Relaxed structures: Pm-3m TbZn(110) on Pnnm Zr2Se(110)

4 cells of TbZn(110) on 1 of Zr2Se(110), with [001] along [001]; the film is strained by +2.0% and +1.0% in the plane and −1.1% along its normal. The learned potential PET-MAD placed the film on the substrate, for up to three pairs of terminations. DFT then relaxed up to 6 Å on each side of the interface, with the rest of the substrate held and the rest of the film rigid, and the same atoms of each slab alone.

The interface (24 Se, 20 Tb, 20 Zn and 48 Zr atoms), relaxed in r2SCAN+rVV10:
112
Lattice="3.618 0 0 0 20.2616 0 0 0 44.8" pbc="T T F"
Zr 1.804 10.333 7.185
Zr 1.808 13.285 7.185
Zr 1.81 20.189 7.726
Zr 1.808 7.014 8.225
Se 0 4.925 8.277
Se 1.807 17.567 8.505
Zr 0.002 2.098 8.706
Se 3.617 8.976 8.73
Zr 0 15.475 8.728
Zr 0.001 11.827 9.137
Se 1.809 13.808 9.906
Zr 3.615 18.902 10.208
Se 1.809 0.787 10.29
Zr 1.81 4.208 10.254
Zr 0 6.818 10.62
Zr 1.806 9.394 10.812
Zr 1.807 16.434 11.177
Se 0.001 11.237 11.757
Zr 0.001 1.871 12.033
Zr 0.001 13.964 11.99
Se 0 4.597 12.311
Zr 1.809 19.664 12.769
Zr 1.809 6.44 13.243
Zr 0 9.017 13.414
Zr 1.809 11.658 13.733
Se 1.809 15.046 13.721
Zr 0 17.152 13.709
Se 1.809 2.023 14.114
Zr 0 3.981 14.974
Zr 0 0.292 15.275
Se 0 6.889 15.301
Zr 0 13.756 15.321
Se 1.809 18.465 15.303
Se 0 10.904 15.676
Zr 1.809 8.838 15.995
Zr 1.809 16.002 16.487
Zr 1.809 5.61 16.91
Zr 1.809 2.302 16.975
Zr 1.809 12.172 17.398
Zr 1.809 19.335 17.89
Se 0 17.27 18.209
Se 0 1.023 18.584
Zr 0 7.62 18.61
Se 1.809 9.708 18.583
Zr 0 14.417 18.564
Zr 0 3.931 18.911
Se 1.809 5.889 19.771
Zr 0 11.021 20.177
Se 1.809 13.127 20.164
Zr 1.809 16.516 20.152
Zr 0 19.157 20.471
Zr 1.809 1.472 20.642
Zr 1.809 8.519 21.113
Se 0 3.323 21.537
Zr 0 6.032 21.797
Zr 0 14.208 21.974
Se 0 16.923 22.227
Zr 1.809 11.707 22.699
Zr 1.809 18.797 23.08
Zr 0 1.125 23.215
Se 1.809 7.073 23.533
Zr 1.809 3.774 23.57
Zr 3.617 9.177 23.672
Se 1.809 14.448 24.141
Zr 0 16.474 24.951
Zr 0 5.783 25.081
Zr 0 12.586 25.139
Se 0 19.227 25.124
Se 1.808 10.462 25.335
Se 0 3.084 25.519
Zr 1.809 1.044 25.616
Zr 1.808 7.761 26.261
Tb 1.81 14.717 27.181
Tb 1.81 18.876 27.46
Tb 1.809 4.082 27.616
Tb 3.615 9.911 27.603
Zn 0.002 1.238 28.017
Zn 0.001 6.441 27.95
Zn 0.002 12.68 28.054
Zn 0.001 16.736 28.09
Zn 0.002 14.557 29.919
Zn 0.002 19.522 29.976
Zn 0.001 4.457 30.113
Tb 1.81 6.985 30.216
Tb 1.811 1.782 30.27
Tb 1.811 12.031 30.318
Tb 1.811 17.009 30.38
Zn 0.002 9.533 30.482
Zn 0.002 1.834 32.753
Tb 1.811 4.367 32.753
Zn 0.002 6.899 32.753
Tb 1.811 9.432 32.753
Zn 0.002 11.965 32.753
Tb 1.811 14.498 32.753
Zn 0.002 17.03 32.753
Tb 1.811 19.563 32.753
Tb 1.814 1.831 35.221
Tb 1.814 6.896 35.221
Tb 1.814 11.962 35.221
Tb 1.814 17.027 35.221
Zn 0.004 4.365 35.267
Zn 0.004 9.431 35.267
Zn 0.004 14.496 35.267
Zn 0.004 19.561 35.267
Zn 3.617 1.828 37.635
Zn 3.617 6.893 37.635
Zn 3.617 11.959 37.635
Zn 3.617 17.024 37.635
Tb 1.807 4.362 37.68
Tb 1.807 9.427 37.68
Tb 1.807 14.492 37.68
Tb 1.807 19.558 37.68

The slab of Pnnm Zr2Se(110) alone (24 Se and 48 Zr atoms), relaxed in r2SCAN+rVV10:
72
Lattice="3.618 0 0 0 20.2616 0 0 0 32" pbc="T T F"
Zr 1.804 10.333 6.521
Zr 1.808 13.285 6.521
Zr 1.81 20.189 7.063
Se 0 4.925 7.614
Zr 1.808 7.014 7.561
Se 1.807 17.567 7.841
Zr 0.002 2.098 8.043
Se 3.617 8.976 8.066
Zr 0 15.475 8.065
Zr 0.001 11.827 8.473
Se 1.809 13.808 9.243
Zr 3.615 18.902 9.545
Se 1.809 0.787 9.627
Zr 1.81 4.208 9.591
Zr 0 6.818 9.957
Zr 1.806 9.394 10.149
Zr 1.807 16.434 10.513
Se 0.001 11.237 11.093
Zr 0.001 13.964 11.326
Zr 0.001 1.871 11.369
Se 0 4.597 11.648
Zr 1.809 19.664 12.105
Zr 1.809 6.44 12.58
Zr 0 9.017 12.75
Zr 0 17.152 13.045
Zr 1.809 11.658 13.069
Se 1.809 15.046 13.058
Se 1.809 2.023 13.451
Zr 0 3.981 14.311
Zr 0 0.292 14.612
Se 0 6.889 14.637
Se 1.809 18.465 14.639
Zr 0 13.756 14.658
Se 0 10.904 15.013
Zr 1.809 8.838 15.332
Zr 1.809 16.002 15.824
Zr 1.809 5.61 16.246
Zr 1.809 2.302 16.312
Zr 1.809 12.172 16.735
Zr 1.809 19.335 17.227
Se 0 17.27 17.546
Se 0 1.023 17.921
Zr 0 7.62 17.946
Se 1.809 9.708 17.919
Zr 0 14.417 17.9
Zr 0 3.931 18.247
Se 1.809 5.889 19.107
Zr 0 11.021 19.513
Se 1.809 13.127 19.5
Zr 1.809 16.516 19.489
Zr 0 19.157 19.808
Zr 1.809 1.472 19.979
Zr 1.809 8.511 20.464
Se 0 3.321 20.916
Zr 0 6.037 21.189
Zr 0 14.235 21.225
Se 0 16.929 21.499
Zr 1.809 11.741 22.018
Zr 1.809 18.727 22.497
Zr 0 1.076 22.572
Se 1.809 7.07 22.931
Zr 1.809 3.799 22.961
Zr 0 9.216 23.009
Se 1.809 14.418 23.348
Zr 0 16.375 24.035
Zr 0 12.549 24.272
Zr 0 5.793 24.532
Se 0 19.095 24.597
Se 1.809 10.536 24.702
Zr 1.809 0.9 24.879
Se 0 2.963 24.892
Zr 1.809 7.942 25.498

The strained slab of Pm-3m TbZn(110) alone (20 Tb and 20 Zn atoms), relaxed in r2SCAN+rVV10:
40
Lattice="3.618 0 0 0 20.2616 0 0 0 23.04" pbc="T T F"
Tb 1.807 4.407 6.65
Tb 1.807 9.472 6.65
Tb 1.807 14.538 6.65
Tb 1.807 19.603 6.649
Zn 3.617 1.874 6.695
Zn 3.617 6.939 6.695
Zn 3.617 12.005 6.695
Zn 3.617 17.07 6.695
Zn 3.617 4.407 9.009
Zn 3.617 9.472 9.009
Zn 3.617 14.538 9.009
Zn 3.617 19.604 9.008
Tb 1.809 1.874 9.078
Tb 1.809 6.939 9.078
Tb 1.809 12.005 9.078
Tb 1.809 17.071 9.079
Zn 3.616 1.876 11.526
Tb 1.807 4.408 11.526
Zn 3.616 6.941 11.526
Tb 1.807 9.474 11.526
Zn 3.616 12.007 11.526
Tb 1.807 14.539 11.526
Zn 3.616 17.072 11.526
Tb 1.807 19.605 11.526
Tb 1.811 1.873 13.994
Zn 0.001 4.407 14.04
Tb 1.811 6.938 13.994
Zn 0.001 9.472 14.04
Tb 1.811 12.004 13.994
Zn 0.001 14.538 14.04
Tb 1.811 17.069 13.994
Zn 0.001 19.603 14.04
Zn 3.614 1.869 16.409
Zn 3.614 6.935 16.409
Zn 3.614 12 16.409
Zn 3.614 17.066 16.409
Tb 1.804 4.403 16.453
Tb 1.804 9.469 16.453
Tb 1.804 14.534 16.453
Tb 1.804 19.599 16.453

The interface (24 Se, 20 Tb, 20 Zn and 48 Zr atoms), relaxed in r2SCAN+rVV10:
112
Lattice="3.618 0 0 0 20.2616 0 0 0 44.8" pbc="T T F"
Zr 1.811 7.873 7.045
Se 0.003 12.833 7.651
Zr 1.809 14.903 7.674
Se 1.805 5.263 7.82
Zr 0.003 10.024 8.031
Se 0.001 16.951 7.974
Zr 3.616 3.307 8.299
Zr 3.614 19.662 8.513
Se 1.808 1.4 9.029
Zr 3.614 6.572 9.538
Se 1.809 8.717 9.614
Zr 1.811 12.093 9.593
Zr 0 14.746 9.977
Zr 1.809 17.316 10.071
Zr 1.806 4.104 10.524
Se 0.001 19.161 11.065
Zr 0 1.596 11.258
Zr 0 9.775 11.361
Se 0.002 12.495 11.636
Zr 1.806 7.302 12.09
Zr 1.809 14.351 12.553
Zr 0 16.928 12.724
Se 1.809 2.696 13.031
Zr 0 4.802 13.019
Zr 1.809 19.569 13.043
Se 1.809 9.935 13.425
Zr 0 11.893 14.285
Zr 0 1.406 14.632
Se 1.809 6.115 14.613
Zr 0 8.204 14.586
Se 0 14.801 14.611
Se 0 18.816 14.986
Zr 1.809 16.75 15.305
Zr 1.809 3.652 15.797
Zr 1.809 13.522 16.22
Zr 1.809 10.213 16.285
Zr 1.809 20.084 16.708
Zr 1.809 6.985 17.2
Se 0 4.92 17.519
Zr 0 2.067 17.874
Se 0 8.935 17.895
Zr 0 15.531 17.92
Se 1.809 17.62 17.893
Zr 0 11.843 18.221
Se 1.809 13.801 19.081
Se 1.809 0.777 19.474
Zr 1.809 4.166 19.462
Zr 0 18.933 19.487
Zr 0 6.807 19.782
Zr 1.809 9.384 19.952
Zr 1.809 16.421 20.427
Se 3.616 11.243 20.857
Zr 0.012 1.874 21.233
Zr 3.611 13.972 21.19
Se 0.006 4.589 21.492
Zr 1.821 19.68 21.991
Zr 1.816 6.438 22.386
Zr 0.007 9.017 22.542
Zr 1.805 11.683 22.88
Zr 0.006 17.202 22.916
Se 1.795 15.054 22.97
Se 1.835 2.024 23.322
Zr 0.025 3.994 24.134
Se 0.013 6.899 24.404
Zr 0.041 0.356 24.545
Zr 3.584 13.791 24.642
Se 1.838 18.54 24.581
Se 3.607 10.822 24.712
Zr 1.815 8.848 25.217
Zr 1.726 16.117 25.679
Zr 1.834 5.651 26.044
Zn 1.735 12.121 26.133
Zr 1.855 2.448 26.204
Zn 0.1 7.547 27.332
Tb 1.968 19.073 27.478
Tb 3.556 10.439 27.748
Zn 0.104 1.123 27.906
Tb 2.196 14.122 28.012
Zn 0.139 16.632 27.959
Tb 3.583 4.194 28.278
Tb 1.965 7.208 29.662
Zn 0.143 19.449 29.99
Tb 1.912 1.65 30.288
Zn 0.229 14.482 30.375
Tb 1.935 16.938 30.352
Zn 0.198 9.435 30.504
Tb 1.956 11.922 30.496
Zn 0.239 5.124 30.839
Zn 0.21 1.658 32.842
Tb 2.019 4.19 32.842
Zn 0.21 6.723 32.842
Tb 2.019 9.256 32.842
Zn 0.21 11.789 32.842
Tb 2.019 14.321 32.842
Zn 0.21 16.854 32.842
Tb 2.019 19.387 32.842
Tb 2.022 1.655 35.31
Tb 2.022 6.72 35.31
Tb 2.022 11.786 35.31
Tb 2.022 16.851 35.31
Zn 0.213 4.189 35.356
Zn 0.213 9.255 35.356
Zn 0.213 14.32 35.356
Zn 0.213 19.385 35.356
Zn 0.208 1.651 37.724
Zn 0.208 6.717 37.724
Zn 0.208 11.782 37.724
Zn 0.208 16.848 37.724
Tb 2.016 4.185 37.768
Tb 2.016 9.251 37.768
Tb 2.016 14.316 37.768
Tb 2.016 19.381 37.768

The slab of Pnnm Zr2Se(110) alone (24 Se and 48 Zr atoms), relaxed in r2SCAN+rVV10:
72
Lattice="3.618 0 0 0 20.2616 0 0 0 32" pbc="T T F"
Zr 1.811 7.873 6.516
Se 0.003 12.833 7.121
Zr 1.809 14.903 7.145
Se 1.805 5.263 7.291
Se 0.001 16.951 7.444
Zr 0.003 10.024 7.502
Zr 3.616 3.307 7.77
Zr 3.614 19.662 7.983
Se 1.808 1.4 8.5
Zr 3.614 6.572 9.009
Se 1.809 8.717 9.085
Zr 1.811 12.093 9.064
Zr 0 14.746 9.448
Zr 1.809 17.316 9.542
Zr 1.806 4.104 9.995
Se 0.001 19.161 10.536
Zr 0 1.596 10.729
Zr 0 9.775 10.831
Se 0.002 12.495 11.106
Zr 1.806 7.302 11.56
Zr 1.809 14.351 12.024
Zr 0 16.928 12.195
Se 1.809 2.696 12.502
Zr 0 4.802 12.49
Zr 1.809 19.569 12.514
Se 1.809 9.935 12.895
Zr 0 11.893 13.755
Zr 0 1.406 14.102
Se 1.809 6.115 14.083
Zr 0 8.204 14.056
Se 0 14.801 14.082
Se 0 18.816 14.457
Zr 1.809 16.75 14.776
Zr 1.809 3.652 15.268
Zr 1.809 13.522 15.691
Zr 1.809 10.213 15.756
Zr 1.809 20.084 16.179
Zr 1.809 6.985 16.671
Se 0 4.92 16.99
Zr 0 2.067 17.345
Se 0 8.935 17.365
Zr 0 15.531 17.391
Se 1.809 17.62 17.364
Zr 0 11.843 17.692
Se 1.809 13.801 18.552
Se 1.809 0.777 18.945
Zr 1.809 4.166 18.933
Zr 0 18.933 18.957
Zr 0 6.807 19.252
Zr 1.809 9.384 19.423
Zr 1.809 16.421 19.897
Se 0 11.231 20.366
Zr 0 13.938 20.642
Zr 0 1.88 20.677
Se 0 4.592 20.927
Zr 1.809 19.666 21.489
Zr 1.809 6.421 21.863
Zr 0 9.018 22.058
Zr 1.809 11.657 22.444
Se 1.809 15.005 22.368
Zr 0 17.152 22.445
Se 1.809 2.053 22.737
Zr 0 4.019 23.552
Zr 0 0.387 23.935
Se 0 6.829 23.894
Zr 0 13.721 23.968
Se 1.809 18.495 24.113
Se 0 10.875 24.407
Zr 1.809 8.793 24.489
Zr 1.809 15.896 24.924
Zr 1.809 2.505 25.503
Zr 1.809 5.531 25.489

The interface (24 Se, 20 Tb, 20 Zn and 48 Zr atoms), relaxed in r2SCAN+rVV10:
112
Lattice="3.618 0 0 0 20.2616 0 0 0 44.8" pbc="T T F"
Zr 1.808 13.461 6.925
Zr 1.81 20.188 7.427
Se 0.002 4.904 8.038
Zr 1.808 6.971 8.069
Se 1.806 17.583 8.234
Zr 0.003 2.091 8.405
Se 3.617 9.027 8.382
Zr 3.617 15.499 8.494
Zr 3.617 11.848 8.748
Se 1.809 13.769 9.623
Zr 3.616 18.915 9.927
Se 1.81 0.797 9.993
Zr 1.811 4.162 9.982
Zr 3.616 6.817 10.367
Zr 1.807 9.382 10.489
Zr 1.808 16.444 10.9
Se 0 11.237 11.416
Zr 0.001 1.858 11.744
Zr 0.001 13.944 11.698
Se 0.001 4.578 12.026
Zr 1.809 19.664 12.469
Zr 1.809 6.44 12.943
Zr 0 9.017 13.114
Zr 1.809 11.658 13.433
Se 1.809 15.046 13.421
Zr 0 17.152 13.409
Se 1.809 2.023 13.815
Zr 0 3.981 14.674
Zr 0 0.292 14.975
Se 0 6.889 15.001
Zr 0 13.756 15.021
Se 1.809 18.465 15.002
Se 0 10.904 15.376
Zr 1.809 8.838 15.695
Zr 1.809 16.002 16.187
Zr 1.809 5.61 16.61
Zr 1.809 2.302 16.675
Zr 1.809 12.172 17.098
Zr 1.809 19.335 17.59
Se 0 17.27 17.909
Se 0 1.023 18.284
Zr 0 7.62 18.31
Se 1.809 9.708 18.283
Zr 0 14.417 18.264
Zr 0 3.931 18.611
Se 1.809 5.889 19.471
Zr 0 11.021 19.876
Se 1.809 13.127 19.864
Zr 1.809 16.516 19.852
Zr 0 19.157 20.171
Zr 1.809 1.472 20.342
Zr 1.809 8.509 20.816
Se 0.019 3.312 21.272
Zr 0.025 6.022 21.566
Zr 3.585 14.237 21.616
Se 3.618 16.948 21.88
Zr 1.775 11.795 22.37
Zr 1.818 18.819 22.764
Zr 0.026 1.081 22.956
Zr 1.85 3.724 23.32
Se 1.86 7.095 23.325
Zr 3.615 9.266 23.292
Se 1.731 14.458 23.712
Zr 3.54 16.383 24.528
Se 1.728 10.687 24.928
Zr 3.508 12.797 24.908
Se 0.035 19.08 24.862
Zr 0.114 5.804 25.001
Se 0.061 2.886 25.212
Zr 1.849 0.808 25.522
Zr 2.009 8.219 25.919
Zr 1.666 14.967 26.568
Zn 2.209 4.68 27.114
Tb 0.349 17.82 27.632
Tb 1.25 11.45 27.682
Tb 0.391 2.406 28.101
Zn 2.41 0.025 28.155
Tb 0.637 6.721 28.227
Zn 3.246 13.687 28.215
Zn 2.845 9.152 28.398
Zn 2.858 12.162 30.317
Tb 1.102 14.757 30.391
Zn 2.675 17.306 30.397
Tb 0.87 19.791 30.547
Zn 2.6 1.938 30.57
Tb 1.064 4.564 30.596
Zn 2.697 7.18 30.608
Tb 1.01 9.648 30.655
Tb 0.883 2.066 32.996
Zn 2.692 4.599 32.996
Tb 0.883 7.132 32.996
Zn 2.692 9.664 32.996
Tb 0.883 12.197 32.996
Zn 2.692 14.73 32.996
Tb 0.883 17.262 32.996
Zn 2.692 19.795 32.996
Zn 2.694 2.065 35.51
Tb 0.886 4.596 35.464
Zn 2.694 7.13 35.51
Tb 0.886 9.662 35.464
Zn 2.694 12.196 35.51
Tb 0.886 14.727 35.464
Zn 2.694 17.261 35.51
Tb 0.886 19.792 35.464
Tb 0.879 2.061 37.923
Zn 2.689 4.593 37.878
Tb 0.879 7.127 37.923
Zn 2.689 9.658 37.878
Tb 0.879 12.192 37.923
Zn 2.689 14.724 37.878
Tb 0.879 17.257 37.923
Zn 2.689 19.789 37.878

The slab of Pnnm Zr2Se(110) alone (24 Se and 48 Zr atoms), relaxed in r2SCAN+rVV10:
72
Lattice="3.618 0 0 0 20.2616 0 0 0 33.6" pbc="T T F"
Zr 1.808 13.461 7.085
Zr 1.81 20.188 7.587
Se 0.002 4.904 8.198
Zr 1.808 6.971 8.229
Se 1.806 17.583 8.394
Se 3.617 9.027 8.542
Zr 0.003 2.091 8.565
Zr 3.617 15.499 8.654
Zr 3.617 11.848 8.908
Se 1.809 13.769 9.783
Zr 1.811 4.162 10.142
Zr 3.616 18.915 10.086
Se 1.81 0.797 10.153
Zr 3.616 6.817 10.527
Zr 1.807 9.382 10.649
Zr 1.808 16.444 11.059
Se 0 11.237 11.576
Zr 0.001 1.858 11.904
Zr 0.001 13.944 11.858
Se 0.001 4.578 12.185
Zr 1.809 19.664 12.629
Zr 1.809 6.44 13.103
Zr 0 9.017 13.274
Zr 1.809 11.658 13.593
Se 1.809 15.046 13.581
Zr 0 17.152 13.569
Se 1.809 2.023 13.974
Zr 0 3.981 14.834
Zr 0 0.292 15.135
Se 0 6.889 15.161
Zr 0 13.756 15.181
Se 1.809 18.465 15.162
Se 0 10.904 15.536
Zr 1.809 8.838 15.855
Zr 1.809 16.002 16.347
Zr 1.809 2.302 16.835
Zr 1.809 5.61 16.77
Zr 1.809 12.172 17.258
Zr 1.809 19.335 17.75
Se 0 17.27 18.069
Se 0 1.023 18.444
Se 1.809 9.708 18.442
Zr 0 14.417 18.424
Zr 0 7.62 18.47
Zr 0 3.931 18.771
Se 1.809 5.889 19.631
Zr 0 11.021 20.036
Se 1.809 13.127 20.024
Zr 1.809 16.516 20.012
Zr 0 19.157 20.331
Zr 1.809 1.472 20.502
Zr 1.809 8.509 20.976
Se 0 3.325 21.442
Zr 0 6.034 21.706
Zr 0 14.239 21.752
Se 0 16.938 22.056
Zr 1.809 11.732 22.541
Zr 1.809 18.788 22.961
Zr 0 1.092 23.087
Se 1.809 7.063 23.448
Zr 1.809 3.828 23.487
Zr 0 9.2 23.519
Se 1.809 14.404 23.791
Zr 0 16.3 24.716
Zr 0 12.697 24.92
Zr 0 5.815 25.062
Se 0 19.129 25.056
Se 1.809 10.549 25.165
Zr 1.809 0.937 25.376
Se 0 2.996 25.429
Zr 1.809 7.983 26.012
Zr 1.809 14.669 26.503
